Relaxed surfaces of Mg4Rh6NiAs6 (Im-3m)

Miller indices refer to the conventional cell with roughly a = 8.1 Å. A slab's termination, or an adsorbate's site, needn't be the most stable one. Unless it was free, the lattice is the bulk crystal's, which may come from another functional.

A (111) slab (24 As, 16 Mg, 4 Ni and 24 Rh atoms), relaxed in RPBE with the first 34 atoms held:
68
Lattice="11.5798 0 0 5.7899 10.0284 0 0 0 22.9107" pbc="T T F"
Ni 5.79 3.343 9.534
As 11.58 4.593 10.418
As 9.768 7.732 10.418
As 13.392 7.732 10.418
Mg 0 0 10.716
Rh 2.895 0 10.716
Mg 5.79 0 10.716
Rh 8.685 0 10.716
Rh 1.447 2.507 10.716
Rh 10.132 2.507 10.716
Mg 2.895 5.014 10.716
Mg 8.685 5.014 10.716
Rh 4.342 7.521 10.716
Rh 7.237 7.521 10.716
As 3.978 2.297 11.013
As 7.602 2.297 11.013
As 5.79 5.435 11.013
Ni 11.58 6.686 11.897
As 1.812 1.046 12.782
As 9.768 1.046 12.782
As 5.79 7.936 12.782
Rh 4.342 0.836 13.079
Rh 7.237 0.836 13.079
Rh 2.895 3.343 13.079
Mg 5.79 3.343 13.079
Rh 8.685 3.343 13.079
Mg 11.58 3.343 13.079
Rh 4.342 5.85 13.079
Rh 7.237 5.85 13.079
Mg 8.685 8.357 13.079
Mg 14.475 8.357 13.079
As 9.768 5.639 13.377
As 13.392 5.639 13.377
As 11.58 8.778 13.377
Ni 0 0 7.886
As 5.79 1.155 8.019
As 3.895 4.437 8.019
As 7.684 4.437 8.019
Mg 11.58 6.686 8.075
Mg 2.926 1.689 8.448
Mg 8.654 1.689 8.448
Mg 5.79 6.65 8.448
As 11.58 2.194 8.523
Rh 10.082 4.187 8.462
Rh 13.077 4.187 8.462
Rh 8.667 6.638 8.462
Rh 14.493 6.638 8.462
As 7.69 8.931 8.523
As 15.47 8.931 8.523
Rh 10.164 9.232 8.462
Rh 12.995 9.232 8.462
Ni 0 0 14.263
As 5.79 1.19 15.256
Mg 2.835 1.637 15.337
Mg 8.745 1.637 15.337
Rh 10.159 4.153 15.323
Rh 13.001 4.153 15.323
As 3.925 4.419 15.256
As 7.654 4.419 15.256
Rh 8.676 6.722 15.323
Rh 14.484 6.722 15.323
Mg 5.79 6.755 15.337
Rh 10.097 9.183 15.323
Rh 13.063 9.183 15.323
Mg 11.58 6.686 15.714
As 11.58 2.204 15.782
As 7.698 8.927 15.782
As 15.461 8.927 15.782

A (111) slab (24 As, 16 Mg, 4 Ni and 24 Rh atoms), relaxed in RPBE with the first 35 atoms held:
68
Lattice="11.5798 0 0 5.7899 10.0284 0 0 0 22.9107" pbc="T T F"
Ni 0 0 6.636
As 5.79 1.155 6.769
As 3.895 4.437 6.769
As 7.684 4.437 6.769
Mg 11.58 6.686 6.825
Mg 2.926 1.689 7.198
Mg 8.654 1.689 7.198
Rh 10.082 4.187 7.212
Rh 13.077 4.187 7.212
Mg 5.79 6.65 7.198
Rh 8.667 6.638 7.212
Rh 14.493 6.638 7.212
Rh 10.164 9.232 7.212
Rh 12.995 9.232 7.212
As 11.58 2.194 7.273
As 7.69 8.931 7.273
As 15.47 8.931 7.273
Ni 5.79 3.343 8.284
As 11.58 4.593 9.168
As 9.768 7.732 9.168
As 13.392 7.732 9.168
Mg 0 0 9.466
Rh 2.895 0 9.466
Mg 5.79 0 9.466
Rh 8.685 0 9.466
Rh 1.447 2.507 9.466
Rh 10.132 2.507 9.466
Mg 2.895 5.014 9.466
Mg 8.685 5.014 9.466
Rh 4.342 7.521 9.466
Rh 7.237 7.521 9.466
As 3.978 2.297 9.763
As 7.602 2.297 9.763
As 5.79 5.435 9.763
Ni 11.58 6.686 10.647
As 1.803 1.041 11.478
As 9.777 1.041 11.478
As 5.79 7.947 11.478
Rh 4.372 0.849 11.809
Rh 7.208 0.849 11.809
Mg 11.58 3.264 11.821
Rh 2.921 3.362 11.809
Rh 8.659 3.362 11.809
Rh 4.339 5.818 11.809
Rh 7.241 5.818 11.809
Mg 8.617 8.396 11.821
Mg 14.543 8.396 11.821
Mg 5.79 3.343 12.068
As 9.782 5.647 12.128
As 13.378 5.647 12.128
As 11.58 8.762 12.128
Ni 0 0 12.978
As 5.79 1.172 14.026
Mg 2.828 1.633 14.041
Mg 8.752 1.633 14.041
As 3.91 4.428 14.026
As 7.67 4.428 14.026
Mg 5.79 6.763 14.041
Rh 10.164 4.149 14.055
Rh 12.996 4.149 14.055
Rh 8.675 6.728 14.055
Rh 14.485 6.728 14.055
Rh 10.091 9.181 14.055
Rh 13.069 9.181 14.055
As 11.58 2.195 14.518
Mg 11.58 6.686 14.461
As 7.691 8.931 14.518
As 15.468 8.931 14.518

A (111) slab (24 As, 16 Mg, 4 Ni and 24 Rh atoms), relaxed in RPBE with the first 47 atoms held:
68
Lattice="11.5798 0 0 5.7899 10.0284 0 0 0 22.9107" pbc="T T F"
As 11.58 2.204 5.879
Mg 11.58 6.686 5.947
As 7.698 8.927 5.879
As 15.461 8.927 5.879
Mg 2.835 1.637 6.324
Mg 8.745 1.637 6.324
Rh 10.159 4.153 6.338
Rh 13.001 4.153 6.338
Rh 8.676 6.722 6.338
Rh 14.484 6.722 6.338
Mg 5.79 6.755 6.324
Rh 10.097 9.183 6.338
Rh 13.063 9.183 6.338
As 5.79 1.19 6.405
As 3.925 4.419 6.405
As 7.654 4.419 6.405
Ni 0 0 7.397
As 9.768 5.639 8.284
As 13.392 5.639 8.284
As 11.58 8.778 8.284
Rh 4.342 0.836 8.581
Rh 7.237 0.836 8.581
Rh 2.895 3.343 8.581
Mg 5.79 3.343 8.581
Rh 8.685 3.343 8.581
Mg 11.58 3.343 8.581
Rh 4.342 5.85 8.581
Rh 7.237 5.85 8.581
Mg 8.685 8.357 8.581
Mg 14.475 8.357 8.581
As 1.812 1.046 8.879
As 9.768 1.046 8.879
As 5.79 7.936 8.879
Ni 11.58 6.686 9.763
As 3.978 2.297 10.647
As 7.602 2.297 10.647
As 5.79 5.435 10.647
Mg 0 0 10.945
Rh 2.895 0 10.945
Mg 5.79 0 10.945
Rh 8.685 0 10.945
Rh 1.447 2.507 10.945
Rh 10.132 2.507 10.945
Mg 2.895 5.014 10.945
Mg 8.685 5.014 10.945
Rh 4.342 7.521 10.945
Rh 7.237 7.521 10.945
As 11.58 4.611 11.26
As 9.783 7.723 11.26
As 13.377 7.723 11.26
Ni 5.79 3.343 12.125
As 11.58 2.194 13.136
As 7.69 8.931 13.136
As 15.469 8.931 13.136
Mg 2.925 1.689 13.211
Mg 8.655 1.689 13.211
Rh 10.081 4.186 13.203
Rh 13.079 4.186 13.203
Rh 8.665 6.637 13.203
Rh 14.495 6.637 13.203
Mg 5.79 6.651 13.211
Rh 10.164 9.234 13.203
Rh 12.995 9.234 13.203
As 5.79 1.158 13.639
As 3.898 4.435 13.639
As 7.682 4.435 13.639
Mg 11.58 6.686 13.607
Ni 0 0 13.772

A (111) slab with H added as an adsorbate (24 As, 1 H, 16 Mg, 4 Ni and 24 Rh atoms), relaxed in RPBE with the first 47 atoms held:
69
Lattice="11.5798 0 0 5.7899 10.0284 0 0 0 22.9107" pbc="T T F"
As 11.58 2.204 5.879
Mg 11.58 6.686 5.947
As 7.698 8.927 5.879
As 15.461 8.927 5.879
Mg 2.835 1.637 6.324
Mg 8.745 1.637 6.324
Rh 10.159 4.153 6.338
Rh 13.001 4.153 6.338
Rh 8.676 6.722 6.338
Rh 14.484 6.722 6.338
Mg 5.79 6.755 6.324
Rh 10.097 9.183 6.338
Rh 13.063 9.183 6.338
As 5.79 1.19 6.405
As 3.925 4.419 6.405
As 7.654 4.419 6.405
Ni 0 0 7.397
As 9.768 5.639 8.284
As 13.392 5.639 8.284
As 11.58 8.778 8.284
Rh 4.342 0.836 8.581
Rh 7.237 0.836 8.581
Rh 2.895 3.343 8.581
Mg 5.79 3.343 8.581
Rh 8.685 3.343 8.581
Mg 11.58 3.343 8.581
Rh 4.342 5.85 8.581
Rh 7.237 5.85 8.581
Mg 8.685 8.357 8.581
Mg 14.475 8.357 8.581
As 1.812 1.046 8.879
As 9.768 1.046 8.879
As 5.79 7.936 8.879
Ni 11.58 6.686 9.763
As 3.978 2.297 10.647
As 7.602 2.297 10.647
As 5.79 5.435 10.647
Mg 0 0 10.945
Rh 2.895 0 10.945
Mg 5.79 0 10.945
Rh 8.685 0 10.945
Rh 1.447 2.507 10.945
Rh 10.132 2.507 10.945
Mg 2.895 5.014 10.945
Mg 8.685 5.014 10.945
Rh 4.342 7.521 10.945
Rh 7.237 7.521 10.945
As 11.57 4.589 11.258
As 9.759 7.726 11.258
As 13.38 7.725 11.252
Ni 5.785 3.34 12.092
As 11.582 2.203 13.132
As 7.699 8.929 13.132
As 15.478 8.936 13.138
Mg 2.928 1.69 13.207
Mg 8.653 1.678 13.215
Rh 10.06 4.183 13.25
Rh 13.075 4.186 13.21
Rh 8.652 6.621 13.25
Rh 14.502 6.643 13.203
Mg 5.78 6.655 13.215
Rh 10.162 9.23 13.21
Rh 13.004 9.238 13.203
As 5.788 1.149 13.636
As 3.889 4.438 13.636
As 7.595 4.385 13.608
Mg 11.677 6.742 13.58
Ni 0.008 0.004 13.766
H 9.952 5.746 14.117

A (111) slab with H added as an adsorbate (24 As, 1 H, 16 Mg, 4 Ni and 24 Rh atoms), relaxed in RPBE with the first 35 atoms held:
69
Lattice="11.5798 0 0 5.7899 10.0284 0 0 0 22.9107" pbc="T T F"
Ni 0 0 6.636
As 5.79 1.155 6.769
As 3.895 4.437 6.769
As 7.684 4.437 6.769
Mg 11.58 6.686 6.825
Mg 2.926 1.689 7.198
Mg 8.654 1.689 7.198
Rh 10.082 4.187 7.212
Rh 13.077 4.187 7.212
Mg 5.79 6.65 7.198
Rh 8.667 6.638 7.212
Rh 14.493 6.638 7.212
Rh 10.164 9.232 7.212
Rh 12.995 9.232 7.212
As 11.58 2.194 7.273
As 7.69 8.931 7.273
As 15.47 8.931 7.273
Ni 5.79 3.343 8.284
As 11.58 4.593 9.168
As 9.768 7.732 9.168
As 13.392 7.732 9.168
Mg 0 0 9.466
Rh 2.895 0 9.466
Mg 5.79 0 9.466
Rh 8.685 0 9.466
Rh 1.447 2.507 9.466
Rh 10.132 2.507 9.466
Mg 2.895 5.014 9.466
Mg 8.685 5.014 9.466
Rh 4.342 7.521 9.466
Rh 7.237 7.521 9.466
As 3.978 2.297 9.763
As 7.602 2.297 9.763
As 5.79 5.435 9.763
Ni 11.58 6.686 10.647
As 1.805 1.04 11.478
As 9.778 1.04 11.474
As 5.792 7.945 11.478
Rh 4.365 0.834 11.82
Rh 7.214 0.846 11.806
Mg 11.576 3.268 11.822
Rh 2.931 3.357 11.808
Rh 8.664 3.358 11.806
Rh 4.348 5.812 11.808
Rh 7.251 5.831 11.82
Mg 8.617 8.396 11.848
Mg 14.538 8.398 11.822
Mg 5.801 3.336 12.071
As 9.758 5.643 12.13
As 13.389 5.641 12.116
As 11.572 8.785 12.13
Ni 5.793 10.027 12.952
As 5.795 1.154 14.025
Mg 2.829 1.64 14.042
Mg 8.769 1.623 14.03
As 3.928 4.418 14.033
As 7.688 4.433 14.025
Mg 5.784 6.759 14.042
Rh 10.166 4.145 14.065
Rh 13.014 4.142 14.051
Rh 8.671 6.739 14.115
Rh 14.5 6.716 14.051
Rh 10.079 9.178 14.115
Rh 13.073 9.18 14.065
Mg 11.68 6.628 14.428
As 11.588 2.205 14.521
As 15.465 8.919 14.521
As 7.611 8.977 14.502
H 9.968 7.616 14.984

A (111) slab with H added as an adsorbate (24 As, 1 H, 16 Mg, 4 Ni and 24 Rh atoms), relaxed in RPBE with the first 47 atoms held:
69
Lattice="11.5798 0 0 5.7899 10.0284 0 0 0 22.9107" pbc="T T F"
As 11.58 2.204 5.879
Mg 11.58 6.686 5.947
As 7.698 8.927 5.879
As 15.461 8.927 5.879
Mg 2.835 1.637 6.324
Mg 8.745 1.637 6.324
Rh 10.159 4.153 6.338
Rh 13.001 4.153 6.338
Rh 8.676 6.722 6.338
Rh 14.484 6.722 6.338
Mg 5.79 6.755 6.324
Rh 10.097 9.183 6.338
Rh 13.063 9.183 6.338
As 5.79 1.19 6.405
As 3.925 4.419 6.405
As 7.654 4.419 6.405
Ni 0 0 7.397
As 9.768 5.639 8.284
As 13.392 5.639 8.284
As 11.58 8.778 8.284
Rh 4.342 0.836 8.581
Rh 7.237 0.836 8.581
Rh 2.895 3.343 8.581
Mg 5.79 3.343 8.581
Rh 8.685 3.343 8.581
Mg 11.58 3.343 8.581
Rh 4.342 5.85 8.581
Rh 7.237 5.85 8.581
Mg 8.685 8.357 8.581
Mg 14.475 8.357 8.581
As 1.812 1.046 8.879
As 9.768 1.046 8.879
As 5.79 7.936 8.879
Ni 11.58 6.686 9.763
As 3.978 2.297 10.647
As 7.602 2.297 10.647
As 5.79 5.435 10.647
Mg 0 0 10.945
Rh 2.895 0 10.945
Mg 5.79 0 10.945
Rh 8.685 0 10.945
Rh 1.447 2.507 10.945
Rh 10.132 2.507 10.945
Mg 2.895 5.014 10.945
Mg 8.685 5.014 10.945
Rh 4.342 7.521 10.945
Rh 7.237 7.521 10.945
As 11.573 4.608 11.259
As 9.751 7.741 11.255
As 13.376 7.73 11.259
Ni 5.783 3.347 12.111
As 7.615 8.975 13.088
Mg 2.91 1.701 13.214
Mg 8.662 1.685 13.21
As 11.568 2.216 13.15
Rh 10.064 4.193 13.21
Rh 13.073 4.191 13.203
Rh 14.487 6.64 13.203
Mg 5.772 6.657 13.214
As 15.445 8.93 13.15
Rh 12.98 9.245 13.21
Rh 8.679 6.7 13.293
Rh 10.117 9.191 13.293
As 5.763 1.152 13.606
As 3.893 4.438 13.637
As 7.673 4.462 13.606
Mg 11.649 6.646 13.616
Ni 11.526 0.031 13.79
H 9.876 7.669 14.222

A (111) slab with H added as an adsorbate (24 As, 1 H, 16 Mg, 4 Ni and 24 Rh atoms), relaxed in RPBE with the first 47 atoms held:
69
Lattice="11.5798 0 0 5.7899 10.0284 0 0 0 22.9107" pbc="T T F"
As 11.58 2.204 5.879
Mg 11.58 6.686 5.947
As 7.698 8.927 5.879
As 15.461 8.927 5.879
Mg 2.835 1.637 6.324
Mg 8.745 1.637 6.324
Rh 10.159 4.153 6.338
Rh 13.001 4.153 6.338
Rh 8.676 6.722 6.338
Rh 14.484 6.722 6.338
Mg 5.79 6.755 6.324
Rh 10.097 9.183 6.338
Rh 13.063 9.183 6.338
As 5.79 1.19 6.405
As 3.925 4.419 6.405
As 7.654 4.419 6.405
Ni 0 0 7.397
As 9.768 5.639 8.284
As 13.392 5.639 8.284
As 11.58 8.778 8.284
Rh 4.342 0.836 8.581
Rh 7.237 0.836 8.581
Rh 2.895 3.343 8.581
Mg 5.79 3.343 8.581
Rh 8.685 3.343 8.581
Mg 11.58 3.343 8.581
Rh 4.342 5.85 8.581
Rh 7.237 5.85 8.581
Mg 8.685 8.357 8.581
Mg 14.475 8.357 8.581
As 1.812 1.046 8.879
As 9.768 1.046 8.879
As 5.79 7.936 8.879
Ni 11.58 6.686 9.763
As 3.978 2.297 10.647
As 7.602 2.297 10.647
As 5.79 5.435 10.647
Mg 0 0 10.945
Rh 2.895 0 10.945
Mg 5.79 0 10.945
Rh 8.685 0 10.945
Rh 1.447 2.507 10.945
Rh 10.132 2.507 10.945
Mg 2.895 5.014 10.945
Mg 8.685 5.014 10.945
Rh 4.342 7.521 10.945
Rh 7.237 7.521 10.945
As 9.801 7.721 11.243
As 13.358 7.721 11.243
As 11.58 4.59 11.302
Ni 5.79 3.348 12.128
As 11.58 2.035 13.104
As 7.778 8.939 13.09
As 15.382 8.939 13.09
Mg 2.986 1.715 13.211
Mg 8.593 1.715 13.211
Rh 10.089 4.103 13.244
Rh 13.071 4.103 13.244
Rh 8.72 6.62 13.181
Rh 14.44 6.62 13.181
Rh 10.201 9.237 13.2
Rh 12.959 9.237 13.2
Mg 5.79 6.789 13.303
As 3.894 4.465 13.634
As 7.686 4.465 13.634
Mg 11.58 6.648 13.617
As 5.79 1.185 13.653
Ni 5.79 9.744 13.912
H 5.79 8.446 14.732

A (111) slab with CH3 added as an adsorbate (24 As, 1 C, 3 H, 16 Mg, 4 Ni and 24 Rh atoms), relaxed in RPBE with the first 47 atoms held:
72
Lattice="11.5798 0 0 5.7899 10.0284 0 0 0 22.9107" pbc="T T F"
As 11.58 2.204 5.879
Mg 11.58 6.686 5.947
As 7.698 8.927 5.879
As 15.461 8.927 5.879
Mg 2.835 1.637 6.324
Mg 8.745 1.637 6.324
Rh 10.159 4.153 6.338
Rh 13.001 4.153 6.338
Rh 8.676 6.722 6.338
Rh 14.484 6.722 6.338
Mg 5.79 6.755 6.324
Rh 10.097 9.183 6.338
Rh 13.063 9.183 6.338
As 5.79 1.19 6.405
As 3.925 4.419 6.405
As 7.654 4.419 6.405
Ni 0 0 7.397
As 9.768 5.639 8.284
As 13.392 5.639 8.284
As 11.58 8.778 8.284
Rh 4.342 0.836 8.581
Rh 7.237 0.836 8.581
Rh 2.895 3.343 8.581
Mg 5.79 3.343 8.581
Rh 8.685 3.343 8.581
Mg 11.58 3.343 8.581
Rh 4.342 5.85 8.581
Rh 7.237 5.85 8.581
Mg 8.685 8.357 8.581
Mg 14.475 8.357 8.581
As 1.812 1.046 8.879
As 9.768 1.046 8.879
As 5.79 7.936 8.879
Ni 11.58 6.686 9.763
As 3.978 2.297 10.647
As 7.602 2.297 10.647
As 5.79 5.435 10.647
Mg 0 0 10.945
Rh 2.895 0 10.945
Mg 5.79 0 10.945
Rh 8.685 0 10.945
Rh 1.447 2.507 10.945
Rh 10.132 2.507 10.945
Mg 2.895 5.014 10.945
Mg 8.685 5.014 10.945
Rh 4.342 7.521 10.945
Rh 7.237 7.521 10.945
As 13.378 7.724 11.243
As 11.563 4.584 11.255
As 9.751 7.722 11.255
Ni 5.782 3.338 12.07
As 11.571 2.192 13.113
As 7.684 8.925 13.113
As 15.461 8.927 13.143
Mg 2.931 1.692 13.204
Mg 8.65 1.681 13.207
Rh 13.071 4.172 13.207
Rh 14.489 6.636 13.196
Mg 5.781 6.651 13.207
Rh 10.148 9.234 13.207
Rh 12.991 9.23 13.196
Rh 10.069 4.202 13.28
Rh 8.674 6.62 13.28
Mg 11.621 6.709 13.498
As 5.784 1.144 13.64
As 3.882 4.437 13.64
As 7.554 4.361 13.572
Ni 17.365 10.026 13.765
C 9.969 5.756 15.047
H 9.956 4.735 15.485
H 9.078 6.254 15.485
H 10.842 6.26 15.505

A (111) slab with CH3 added as an adsorbate (24 As, 1 C, 3 H, 16 Mg, 4 Ni and 24 Rh atoms), relaxed in RPBE with the first 35 atoms held:
72
Lattice="11.5798 0 0 5.7899 10.0284 0 0 0 22.9107" pbc="T T F"
Ni 0 0 6.636
As 5.79 1.155 6.769
As 3.895 4.437 6.769
As 7.684 4.437 6.769
Mg 11.58 6.686 6.825
Mg 2.926 1.689 7.198
Mg 8.654 1.689 7.198
Rh 10.082 4.187 7.212
Rh 13.077 4.187 7.212
Mg 5.79 6.65 7.198
Rh 8.667 6.638 7.212
Rh 14.493 6.638 7.212
Rh 10.164 9.232 7.212
Rh 12.995 9.232 7.212
As 11.58 2.194 7.273
As 7.69 8.931 7.273
As 15.47 8.931 7.273
Ni 5.79 3.343 8.284
As 11.58 4.593 9.168
As 9.768 7.732 9.168
As 13.392 7.732 9.168
Mg 0 0 9.466
Rh 2.895 0 9.466
Mg 5.79 0 9.466
Rh 8.685 0 9.466
Rh 1.447 2.507 9.466
Rh 10.132 2.507 9.466
Mg 2.895 5.014 9.466
Mg 8.685 5.014 9.466
Rh 4.342 7.521 9.466
Rh 7.237 7.521 9.466
As 3.978 2.297 9.763
As 7.602 2.297 9.763
As 5.79 5.435 9.763
Ni 11.58 6.686 10.647
As 1.805 1.042 11.473
As 9.776 1.042 11.47
As 5.791 7.948 11.474
Rh 4.352 0.812 11.84
Rh 7.209 0.854 11.806
Mg 11.572 3.271 11.819
Rh 2.935 3.357 11.802
Rh 8.658 3.361 11.806
Rh 4.354 5.813 11.81
Rh 7.269 5.86 11.846
Mg 14.535 8.4 11.818
Mg 8.611 8.399 11.877
Mg 5.797 3.343 12.054
As 13.391 5.638 12.108
As 9.754 5.652 12.129
As 11.567 8.784 12.129
Ni 11.579 0.002 12.933
As 5.791 1.17 14.013
Mg 2.826 1.641 14.043
Mg 8.77 1.625 14.027
Rh 13.006 4.142 14.04
As 3.917 4.431 14.032
As 7.684 4.461 14.013
Rh 14.486 6.723 14.042
Mg 5.794 6.778 14.036
Rh 10.157 4.135 14.061
Rh 10.079 9.188 14.148
Rh 13.065 9.191 14.057
Rh 8.743 6.742 14.171
Mg 11.629 6.643 14.357
As 11.587 2.201 14.518
As 15.455 8.924 14.518
As 7.576 9.008 14.486
C 9.931 7.495 15.936
H 10.086 8.567 16.226
H 10.791 6.953 16.374
H 9.052 7.181 16.527

A (111) slab with CH3 added as an adsorbate (24 As, 1 C, 3 H, 16 Mg, 4 Ni and 24 Rh atoms), relaxed in RPBE with the first 47 atoms held:
72
Lattice="11.5798 0 0 5.7899 10.0284 0 0 0 22.9107" pbc="T T F"
As 11.58 2.204 5.879
Mg 11.58 6.686 5.947
As 7.698 8.927 5.879
As 15.461 8.927 5.879
Mg 2.835 1.637 6.324
Mg 8.745 1.637 6.324
Rh 10.159 4.153 6.338
Rh 13.001 4.153 6.338
Rh 8.676 6.722 6.338
Rh 14.484 6.722 6.338
Mg 5.79 6.755 6.324
Rh 10.097 9.183 6.338
Rh 13.063 9.183 6.338
As 5.79 1.19 6.405
As 3.925 4.419 6.405
As 7.654 4.419 6.405
Ni 0 0 7.397
As 9.768 5.639 8.284
As 13.392 5.639 8.284
As 11.58 8.778 8.284
Rh 4.342 0.836 8.581
Rh 7.237 0.836 8.581
Rh 2.895 3.343 8.581
Mg 5.79 3.343 8.581
Rh 8.685 3.343 8.581
Mg 11.58 3.343 8.581
Rh 4.342 5.85 8.581
Rh 7.237 5.85 8.581
Mg 8.685 8.357 8.581
Mg 14.475 8.357 8.581
As 1.812 1.046 8.879
As 9.768 1.046 8.879
As 5.79 7.936 8.879
Ni 11.58 6.686 9.763
As 3.978 2.297 10.647
As 7.602 2.297 10.647
As 5.79 5.435 10.647
Mg 0 0 10.945
Rh 2.895 0 10.945
Mg 5.79 0 10.945
Rh 8.685 0 10.945
Rh 1.447 2.507 10.945
Rh 10.132 2.507 10.945
Mg 2.895 5.014 10.945
Mg 8.685 5.014 10.945
Rh 4.342 7.521 10.945
Rh 7.237 7.521 10.945
As 11.579 4.611 11.254
As 9.754 7.71 11.273
As 13.372 7.725 11.255
Ni 5.788 3.349 12.094
As 11.578 2.213 13.138
As 15.458 8.926 13.143
As 7.658 8.951 13.098
Mg 2.923 1.709 13.209
Mg 8.657 1.675 13.218
Rh 10.043 4.179 13.191
Rh 13.062 4.2 13.2
Mg 5.795 6.639 13.202
Rh 14.478 6.645 13.203
Rh 12.984 9.239 13.195
Rh 10.138 9.267 13.205
Rh 8.728 6.685 13.344
As 5.789 1.165 13.635
As 3.888 4.443 13.632
As 7.629 4.385 13.609
Mg 11.581 6.71 13.603
Ni 11.554 0.023 13.767
C 9.617 6.495 15.327
H 10.4 7.22 15.62
H 9.931 5.492 15.658
H 8.721 6.772 15.905
